Relaxed structures: amorphous Al51La37Ba12 oxynitride with 32% N

A learned potential made each cell by melting and quenching, and DFT then relaxed it at 0 K.

A cell of the glass, with its volume free (Al23Ba5La17N18O38), relaxed in r2SCAN+rVV10:
101
Lattice="11.4876 0 0 0 11.4876 0 0 0 11.4876" pbc="T T T"
O 7.205 8.869 0.032
O 8.506 4.961 0.29
O 1.626 0.187 0.525
O 3.066 3.551 0.617
Ba 10.588 11.064 0.577
O 9.504 1.862 0.744
O 2.409 7.818 0.78
Al 0.737 7.389 1.103
O 4.973 8.117 1.428
Al 10.824 2.8 1.493
O 11.002 8.538 1.681
N 5.532 3.101 1.858
La 9.737 5.753 1.974
Al 3.717 2.951 2.162
Al 3.381 8.444 2.188
O 3.191 10.208 2.154
Al 1.918 0.102 2.287
La 5.5 5.453 2.327
O 0.311 1.592 2.37
O 0.727 6.213 2.4
Ba 7.834 2.147 2.513
La 7.259 8.783 2.506
O 2.988 1.455 2.783
O 10.081 3.737 2.821
O 7.289 11.056 2.931
N 7.553 6.247 3.104
Al 11.021 9.146 3.386
O 3.602 4.132 3.506
N 0.696 10.67 3.535
Ba 4.926 0.001 3.809
N 3.012 7.602 3.776
Al 11.269 0.76 3.857
O 9.558 0.758 4.02
Al 1.391 6.623 3.954
N 9.304 9.222 4.028
Al 8.494 10.884 4.249
O 0.356 8.019 4.569
N 5.857 8.801 4.599
Al 4.427 7.721 4.938
La 2.079 3.182 5.008
O 7.353 2.48 5.11
O 0.957 5.332 5.104
La 5.399 3.487 5.249
O 0.277 1.714 5.266
O 5.136 6.036 5.329
La 7.515 6.769 5.346
Ba 9.698 3.506 5.457
O 3.97 1.752 5.561
La 1.788 9.453 5.607
N 7.829 10.722 5.945
Al 6.362 9.657 6.213
La 9.663 9.274 6.608
N 3.648 7.891 6.691
O 3.15 4.686 6.828
O 9.535 6.823 6.798
Al 4.131 6.126 6.866
Al 0.198 1.407 7.042
La 7.587 1.214 7.134
O 7.703 4.811 7.117
O 6.911 8.245 7.222
La 0.451 6.126 7.297
N 5.234 10.549 7.366
N 0.126 11.033 7.397
O 5.696 2.851 7.511
O 0.508 8.4 7.483
N 9.847 1.717 7.585
N 1.642 2.366 7.671
La 3.858 1.02 7.878
Al 4.161 9.144 8.018
O 5.319 5.816 8.145
Al 8.849 5.816 8.138
Al 6.345 4.325 8.183
Al 2.508 3.856 8.274
O 2.669 10.05 8.397
Al 0.917 9.792 8.515
Al 10.272 0.182 8.606
Al 6.26 7.333 8.604
O 9.11 10.348 8.847
N 10.298 5.072 8.898
N 1.66 5.15 9.302
N 7.754 6.665 9.372
O 3.695 3.264 9.456
N 5.003 8.366 9.605
La 6.598 10.582 9.698
O 7.353 1.244 9.785
O 6.87 4.003 9.81
O 10.974 0.968 10.012
La 9.322 2.832 10.094
O 0.595 9.59 10.202
N 4.52 0.239 10.255
Al 0.022 5.074 10.278
Ba 9.689 8.163 10.349
La 1.536 2.137 10.648
Al 7.293 5.482 10.679
La 5.4 2.335 10.89
La 3.153 5.518 10.935
La 2.916 10.072 10.981
O 11.461 6.545 11.279
Al 5.715 7.913 11.29
N 11.437 3.643 11.447
O 5.763 6.099 11.402

A cell of the glass, with its volume free (Al23Ba6La17N18O39), relaxed in r2SCAN+rVV10:
103
Lattice="11.6451 0 0 0 11.6451 0 0 0 11.6451" pbc="T T T"
O 1.209 0.297 0.003
La 10.935 2.011 0.085
Ba 9.549 6.444 0.118
N 3.145 9.849 0.195
O 9.449 3.765 0.427
N 6.254 10.757 0.432
N 9.132 0.323 0.559
Al 7.715 3.751 0.761
La 10.985 10.179 0.753
O 7.196 5.424 0.878
Al 2.675 11.491 0.953
O 1.727 6.724 1.232
La 5.665 1.23 1.476
O 5.348 7.723 1.536
O 2.551 4.179 1.723
La 5.162 5.367 1.927
La 3.069 8.53 2.109
La 7.267 9.082 2.11
O 7.729 2.866 2.366
Al 1.974 5.608 2.553
N 9.617 6.403 2.555
O 9.61 9.822 2.59
N 3.413 0.112 2.667
O 11.158 1.235 2.684
La 8.821 0.54 2.786
N 0.932 9.895 2.857
Ba 10.255 3.755 3.131
O 5.235 3.063 3.485
O 3.35 6.297 3.47
N 6.597 11.079 3.553
O 0.629 5.495 3.694
Al 10.97 9.547 3.716
Ba 2.803 2.536 3.81
Al 6.89 3.543 3.784
O 6.85 5.349 3.799
Al 8.287 6.404 3.778
Al 10.812 6.527 3.891
Al 2.176 10.849 3.873
Al 4.756 11.069 3.971
Al 11.392 0.789 4.412
N 3.595 9.61 4.536
N 7.863 8.083 4.562
O 10.405 10.97 4.738
N 11.072 8.08 4.832
N 1.415 0.438 5.11
O 10.422 2.093 5.08
N 9.506 5.804 5.223
N 7.708 3.032 5.304
Ba 5.525 7.384 5.285
O 4.484 0.498 5.402
Ba 1.883 7.144 5.395
Al 9.396 7.65 5.666
La 8.016 10.379 5.658
Al 8.413 4.654 6.181
La 5.615 2.137 6.347
Al 9.138 2.203 6.265
Ba 0.166 9.962 6.744
Al 1.635 1.158 6.792
O 4.726 4.363 6.81
O 7.323 5.861 7.001
O 9.37 8.782 6.998
La 3.954 10.295 6.978
O 2.642 2.595 7.055
O 6.32 10.045 7.068
O 9.068 0.655 7.156
N 9.045 3.558 7.516
O 0.133 1.528 7.597
O 2.375 8.426 7.605
Al 3.288 4.034 7.794
Al 5.788 5.369 7.784
O 2.275 5.476 7.889
O 4.804 6.832 7.99
O 2.299 11.611 7.994
O 6.013 0.928 8.236
Al 10.422 0.697 8.425
Al 3.088 6.99 8.351
La 11.063 3.898 8.493
Al 6.314 10.851 8.686
Al 8.049 5.778 8.799
O 10.912 10.727 8.926
O 9.778 5.847 9.091
N 6.629 4.615 9.195
La 9.423 8.84 9.343
La 7.813 2.221 9.41
O 3.877 3.569 9.443
N 4.843 10.007 9.436
O 7.525 7.321 9.553
O 7.854 10.885 9.552
N 10.072 1.981 9.656
La 2.478 1.571 9.819
O 2.943 7.299 10.049
La 1.815 9.424 9.965
O 1.041 3.323 10.379
Al 5.418 4.05 10.429
La 5.487 7.649 10.528
O 11.464 8.589 10.719
La 2.269 5.231 11.122
Al 4.683 10.672 11.125
O 4.583 5.391 11.276
Al 7.933 10.851 11.336
O 3.912 0.716 11.498
N 6.352 2.86 11.493
O 8.676 9.219 11.636

A cell of the glass, with its volume free (Al23Ba5La17N18O38), relaxed in r2SCAN+rVV10:
101
Lattice="11.5003 0 0 0 11.5003 0 0 0 11.5003" pbc="T T T"
O 4.804 0.26 0.239
La 6.665 4.084 0.51
La 3.678 6.999 0.579
O 7.674 8.102 0.631
N 8.414 2.075 0.671
Al 10.143 5.15 0.682
N 10.389 6.905 0.706
Ba 2.293 10.608 0.994
N 1.403 2.864 1.076
Al 0.605 7.266 1.236
Al 9.242 8 1.547
La 10.671 1.673 1.561
N 9.705 9.794 1.625
O 4.707 8.907 1.688
O 4.737 5.171 1.819
Al 5.193 0.486 1.938
O 5.867 2.205 2.033
Al 7.539 1.414 2.095
La 3.547 3.149 2.071
O 10.502 4.198 2.136
N 1.492 5.909 2.126
Al 0.817 4.229 2.223
O 0.834 8.622 2.435
O 7.244 4.899 2.679
N 6.709 11.319 2.721
La 6.759 8.838 2.835
Al 11.094 9.828 2.81
O 0.386 11.414 2.847
O 3.758 0.702 2.964
O 8.869 7.441 3.209
Al 5.662 5.306 3.347
O 8.682 1.91 3.383
O 1.255 3.297 3.736
La 8.952 4.217 4.077
O 5.526 6.866 4.246
O 5.024 3.91 4.306
La 0.653 6.928 4.365
O 10.553 9.289 4.448
Ba 3.853 9.136 4.589
La 8.929 0.003 4.672
La 1.431 1.016 4.72
La 5.571 1.432 4.811
Al 9.175 8.204 4.774
O 7.79 9.316 4.961
Al 0.942 4.099 5.303
N 10.918 5.071 5.388
N 10.881 0.641 5.625
O 2.117 5.348 5.594
O 1.894 8.143 5.739
O 5.416 10.742 6.05
O 3.59 1.229 6.085
La 4.305 5.254 6.246
O 7.399 1.423 6.256
N 9.159 7.254 6.308
O 8.793 3.917 6.4
O 1.177 2.815 6.471
La 6.752 7.629 6.581
Al 9.644 5.523 6.734
O 6.548 5.453 6.888
Ba 11.345 9.776 7.044
Al 4.101 11.304 7.075
N 2.782 10.131 7.338
La 10.529 2.142 7.383
N 4.224 7.348 7.442
Al 2.661 8.322 7.362
La 7.065 3.371 7.859
Ba 7.293 11.064 8.018
La 2.71 2.228 8.195
O 4.463 3.832 8.212
Ba 1.008 5.583 8.28
O 10.471 0.118 8.507
O 1.265 8.021 8.527
N 9.877 5.422 8.567
N 4.223 0.371 8.898
O 6.737 8.167 9.013
Al 4.944 7.484 9.172
Al 3.153 10.317 9.222
O 9.116 2.606 9.388
N 0.785 2.1 9.469
N 6.695 1.655 9.593
Al 0.215 0.38 9.769
Al 9.726 4.165 9.841
Al 4.162 4.419 9.889
La 8.842 7.239 9.919
O 2.391 4.34 10.032
Al 0.794 8.852 10.047
N 1.488 10.55 9.989
N 4.148 8.93 10.093
O 10.47 9.044 10.193
Al 5.066 1.342 10.274
N 4.988 5.976 10.333
Al 8.234 1.388 10.505
O 8.29 11.01 10.585
Al 1.15 3.294 10.813
O 4.541 2.978 10.949
O 11.127 4.276 10.939
O 8.69 4.981 11.105
La 6.05 9.701 11.098
O 10.858 0.224 11.323
Al 9.767 10.325 11.34
O 1.506 7.925 11.376

A cell of the glass, with its volume free (Al24Ba6La16N18O39), relaxed in r2SCAN+rVV10:
103
Lattice="11.756 0 0 0 11.756 0 0 0 11.756" pbc="T T T"
Ba 11.749 3.815 0.238
N 7.687 1.244 0.365
N 11.033 7.95 0.455
Al 2.826 0.884 0.583
N 8.401 5.855 0.637
O 3.75 11.028 0.765
La 4.565 8.234 0.866
O 11.012 1.379 0.971
La 1.038 9.277 1.689
La 5.922 2.309 1.77
N 8.382 10.426 1.753
La 9.125 0.797 2.23
N 4.17 4.042 2.176
O 2.965 1.396 2.27
Al 7.961 5.454 2.385
La 9.19 8.296 2.414
O 1.182 3.671 2.507
N 2.797 8.115 2.609
Al 6.847 10.592 2.638
O 7.231 3.894 2.662
N 5.568 9.364 2.653
Al 2.805 3.092 2.889
O 6.61 6.576 2.984
N 6.415 0.457 3.259
O 9.335 6.053 3.343
La 3.776 11.01 3.268
O 11.203 8.607 3.397
Ba 0.237 5.828 3.595
O 1.456 10.896 3.622
Al 6.127 8.077 3.815
Ba 0.419 1.616 3.879
La 5.103 4.967 4.119
Al 3.054 7.545 4.331
O 10.126 0.084 4.423
O 7.608 8.636 4.616
O 2.794 2.652 4.68
O 2.809 5.838 4.847
O 4.775 7.694 4.882
Al 6.25 1.004 4.99
La 11.682 9.978 5.106
N 5.608 2.731 5.226
O 11.206 3.986 5.329
O 4.516 0.241 5.5
O 2.058 8.403 5.608
Al 4.017 1.989 5.816
Ba 8.679 6.315 5.836
Al 9.404 0.316 6.02
O 8.398 3.741 6.028
N 7.586 0.465 6.176
Al 10.021 3.32 6.418
O 6.16 5.286 6.418
Al 6.703 3.592 6.454
La 7.134 9.84 6.62
Ba 1.573 4.06 6.651
O 11.225 8.024 6.658
N 10.304 1.615 7.024
Al 1.174 7.727 7.028
N 10.054 10.646 7.103
La 3.13 10.293 7.187
Ba 4.235 6.674 7.297
O 1.118 11.616 7.291
O 3.448 2.172 7.51
O 1.519 6.203 7.792
O 8.527 8.277 7.771
Al 10.18 8.951 7.808
Al 11.21 0.171 7.851
Al 7.407 1.041 7.931
O 6.527 2.607 7.916
N 5.353 8.977 7.966
O 10.235 3.983 8.13
O 1.963 8.707 8.256
Al 10.069 2.255 8.899
N 6.47 11.569 8.926
La 1.966 1.21 9.273
O 8.473 1.522 9.298
O 11.035 8.846 9.332
Al 5.253 10.259 9.317
N 3.602 11.117 9.446
N 11.372 1.126 9.542
La 5.083 1.732 9.504
Al 9.552 4.839 9.504
La 6.946 7.712 9.497
O 7.95 5.527 9.576
La 1.077 7.234 10.074
O 10.63 5.922 10.31
O 9.559 3.354 10.497
Al 8.065 2.443 10.846
O 5.85 9.434 10.807
O 8.776 8.371 10.868
Al 10.412 9.138 10.927
O 6.621 3.531 11.042
Al 2.82 10.483 11.003
O 1.905 5.341 11.052
O 5.648 6.232 11.113
La 7.847 10.949 11.074
N 3.422 2.2 11.17
Al 7.141 5.233 11.185
Al 11.437 0.385 11.302
O 10.275 10.821 11.269
O 2.529 8.781 11.366
Al 9.673 6.829 11.51
N 1.451 11.664 11.475
La 3.851 4.534 11.698

A cell of the glass, with its volume free (Al23Ba5La17N18O38), relaxed in r2SCAN+rVV10:
101
Lattice="11.5824 0 0 0 11.5824 0 0 0 11.5824" pbc="T T T"
La 10.878 0.338 0.273
O 0.107 5.044 0.324
O 1.005 10.324 0.425
O 3.619 1.538 0.658
La 1.758 3.169 0.73
Al 5.203 8.968 0.747
N 3.704 10.022 0.819
Al 5.196 2.378 0.91
Al 2.125 8.982 0.992
O 4.527 7.275 1.12
O 8.333 7.314 1.318
Al 9.935 8.233 1.356
Al 7.531 11.569 1.359
O 11.573 2.063 1.729
N 6.563 9.829 1.813
N 6.349 1.329 1.922
La 6.32 5.699 1.933
Al 0.265 5.615 2.003
N 4.895 3.632 2.247
O 11.081 7.19 2.164
O 9.013 0.432 2.287
Al 3.149 6.807 2.258
N 2.085 5.215 2.364
Al 7.768 8.585 2.461
La 4.578 11.364 2.617
N 2.084 8.247 2.691
N 9.45 9.288 2.962
La 9.675 2.635 3.134
O 7.609 3.923 3.211
O 10.895 4.749 3.237
Al 6.251 2.701 3.272
Al 3.628 4.507 3.268
Ba 1.027 0.345 3.474
O 4.354 6.165 3.47
O 7.196 7.374 3.647
Al 9.113 11.006 3.736
La 11.422 8.381 4.241
O 3.341 0.814 4.336
Al 2.701 8.671 4.314
O 4.115 9.673 4.279
La 8.991 5.744 4.512
O 7.55 11.025 4.656
N 10.296 0.351 4.766
N 3.268 3.872 4.915
La 6.181 9.001 5.014
O 1.508 9.868 4.982
N 5.884 2.111 5.053
O 0.677 2.424 5.076
La 1.04 4.84 5.083
Al 3.962 2.23 5.206
O 2.297 7.367 5.513
N 9.527 3.293 5.576
Al 6.664 0.55 5.766
Al 10.658 1.829 5.779
N 10.775 6.721 5.896
Ba 4.739 5.671 6.207
O 7.414 5.687 6.229
La 3.209 10.893 6.374
O 5.516 10.98 6.425
Al 1.386 2.355 6.725
O 7.667 8.577 6.686
O 3.036 1.672 6.789
O 4.387 8.514 6.781
La 7.564 3.344 6.858
Ba 9.521 10.592 7.118
O 7.656 0.955 7.213
Al 2.755 7.935 7.163
O 11.516 1.455 7.32
Al 7.631 6.984 7.398
N 1.33 3.985 7.483
Al 10.659 6.495 7.686
O 2.04 9.308 8.016
O 3.042 6.469 8.1
O 9.062 6.626 8.372
O 5.553 4.188 8.507
Al 1.724 5.372 8.511
La 5.8 9.484 8.469
O 6.316 7.1 8.557
Ba 3.66 2.725 9.062
N 0.25 6.367 9.078
Ba 10.858 3.079 9.198
O 7.931 9.881 9.163
O 8.025 3.212 9.283
O 4.773 0.023 9.356
La 7.033 0.961 9.635
O 10.549 10.945 9.597
La 0.403 8.907 9.856
Al 6.586 4.055 9.982
O 2.288 4.872 10.211
La 4.484 6.514 10.248
Al 9.095 10.241 10.4
La 7.955 7.301 10.488
O 1.081 1.657 10.677
O 5.742 8.528 10.71
O 5.756 2.685 10.84
Al 1.035 6.094 10.825
La 2.939 11.445 10.774
N 6.477 5.491 11.1
N 9.899 8.817 11.225
N 8.365 0.084 11.296
N 1.835 7.651 11.298

A cell of the glass, with its volume free (Al23Ba5La17N18O38), relaxed in r2SCAN+rVV10:
101
Lattice="11.5364 0 0 0 11.5364 0 0 0 11.5364" pbc="T T T"
Al 0.867 2.35 0.216
Al 9.533 3.319 0.338
Ba 3.551 4.43 0.259
O 0.894 6.197 0.345
O 5.977 4.957 0.479
Al 0.064 4.704 0.728
O 4.885 1.895 0.874
Al 8.968 6.226 0.933
Al 6.121 6.714 0.85
O 10.154 7.586 0.902
O 0.587 0.805 1.004
La 7.155 1.204 1.033
Al 10.415 0.376 1.187
O 2.96 10.13 1.153
O 9.479 1.9 1.426
La 2.366 7.846 1.438
N 1.335 3.604 1.478
N 9.865 4.747 1.524
O 7.376 10.534 1.884
O 7.685 6.886 2.044
La 5.052 9.722 1.986
N 5.022 7.14 2.392
La 1.531 11.019 2.818
O 10.595 11.126 2.754
O 7.118 2.71 2.878
O 1.018 8.602 2.948
La 4.784 2.413 3.157
Al 6.68 7.282 3.475
Ba 10.095 7.809 3.48
La 9.072 3.337 3.596
Al 7.332 10.571 3.684
N 5.712 0.082 3.819
La 1.294 4.011 3.761
Al 4.402 6.085 3.85
N 3.649 4.446 3.889
O 3.568 9.76 4.006
N 2.789 1.046 4.191
Al 10.355 0.119 4.433
N 7.086 8.833 4.354
O 0.31 5.984 4.547
O 6.009 6.205 4.744
Al 4.074 11.33 4.653
N 8.569 11.376 4.755
N 11.228 1.832 4.939
O 3.396 7.129 4.853
O 8.824 5.244 5.042
La 1.409 8.122 5.336
O 11.356 10.371 5.29
Al 1.632 1.54 5.572
O 5.41 2.945 5.581
Al 3.881 3.897 5.691
La 6.713 0.988 5.936
La 4.936 8.454 5.861
O 8.432 2.637 6.043
O 2.243 3.215 5.993
La 7.051 4.723 6.412
O 4.488 11.114 6.406
Al 10.124 2.068 6.513
La 10.669 5.419 6.534
La 8.81 9.654 6.464
O 10.17 7.755 6.605
O 2.863 9.099 6.92
O 4.457 4.948 6.968
Al 0.131 11.036 6.987
O 10.093 0.373 7.131
N 1.66 0.501 7.082
Al 2.997 10.834 7.392
O 0.99 6.946 7.502
O 7.232 10.844 7.643
N 10.609 3.202 7.841
Al 11.186 8.053 8.085
O 4.995 7.761 8.281
N 0.151 9.763 8.265
O 8.897 5.226 8.371
Ba 1.567 3.308 8.552
Al 4.5 4.746 8.688
O 7.618 7.907 8.75
La 2.657 7.755 8.942
O 3.492 10.662 9.11
O 6.116 5.314 9.209
La 5.76 9.902 9.152
Ba 8.764 0.801 9.29
O 4.388 3.102 9.278
Al 9.751 3.845 9.308
Al 8.846 6.72 9.342
O 3.2 5.587 9.511
Al 6.168 7.109 9.545
N 10.516 7.304 9.584
La 0.76 10.822 10.322
La 4.169 1.166 10.38
O 1.945 1.721 10.514
N 8.275 3.267 10.511
O 6.365 11.534 10.64
Al 7.109 4.696 10.659
N 11.082 3.501 10.834
N 8.001 6.289 10.926
O 1.226 8.584 10.986
Al 11.384 7.45 11.134
N 5.629 8.016 11.108
N 10.057 11.146 11.123
Ba 8.409 9.206 11.418
